Hexagonal LaPtCu4 from first principles

LaPtCu4 was built from SrPtCu4 (P-6m2; itself a constructed crystal) by replacing Sr by La.

Method
We optimised the atoms and lattice with plane-wave r2SCAN in our DFT code, keeping the symmetry. For comparison we relaxed it with the hybrid HSE06 (our DFT code).

Computing times, on virtual CPUs of a shared AMD EPYC server
Method | k-points | One run
r2SCAN (our DFT code) | 8×8×9 | 64 s on 1 CPU
SCAN (VASP) | 8×8×9 | not given
TM (VASP) | 8×8×9 | not given
HSE06 (our DFT code) | 7×7×7 | 63 s on 6 CPUs
HISS+SOC (our DFT code) | 7×7×7 | 3.8 min on 16 CPUs
One run is the wall time to compute the 6-atom cell from scratch, at fixed geometry with those k-points, plus any analysis of its bands, orbitals and charges, which differs between methods.

The plasma energy is the unscreened one, from the bands' slopes on the Fermi surface, which was sampled on a fine grid of its own, and not on the k-mesh. It is not the plasmon's energy, which is shifted by transitions between bands. Among metals that have been measured, Drude fits to optical data mostly come within 10% of such values for simple and noble metals. They are up to about 40% lower for transition metals and their compounds, and lower still for strongly correlated ones. The mean over directions is a root mean square, and can be far from the value in any one direction: here the values in the basal plane and along c differ by a factor of up to 1.7. Spin-orbit coupling can matter with Pt: in tests on metals with 5d elements, it lowered the plasma energy by 5% typically and 17% at most. The resistivity is only the part that phonons cause in a perfect, ordered crystal, by the Boltzmann equation with harmonic phonons and no thermal expansion. In tests, half of 74 compounds measured 1.1 to 2 times r2SCAN's value, or 1.2 to 2.1 times PBEsol's, in part from their defects. A quarter measured more, carbides often several times as much, and a few about a third less than was computed. Spin-orbit coupling is left out, and can matter with Pt: in tests with Ta, W, Re, Ir and Pt, leaving it out put the resistivity 4 to 36% low. The mean over directions is the inverse of the mean conductivity, and is near a polycrystal's value. HSE06 tends to make a metal's bands too wide and its moments too large, so a GGA is often nearer to measurement.

Properties
Property | Method and value
Formation energy (eV/atom) | r2SCAN gives −0.380, HSE06 gives −0.406
Volume per atom (Å³) | r2SCAN gives 16.19, HSE06 gives 16.64
Resistivity from phonons at 300 K (mean over directions), in μΩ cm | r2SCAN gives 19.7
Drude plasma energy (mean over directions), in eV | r2SCAN gives 4.29

It has no band gap in r2SCAN. It has none in HSE06 or HISS+SOC either.

Stability
At 0 K, r2SCAN finds no imaginary vibration in a supercell of 72 atoms.

Structure
The crystal is hexagonal (P-6m2). Its primitive cell in extended XYZ format, in Å:
6
Lattice="5.1824 0 0 -2.5912 4.4881 0 0 0 4.1772" pbc="T T T"
Cu 2.591 1.496 0
Cu 1.326 2.226 2.089
Cu 3.856 2.226 2.089
Cu 2.591 0.036 2.089
La 0 0 0
Pt 0 2.992 0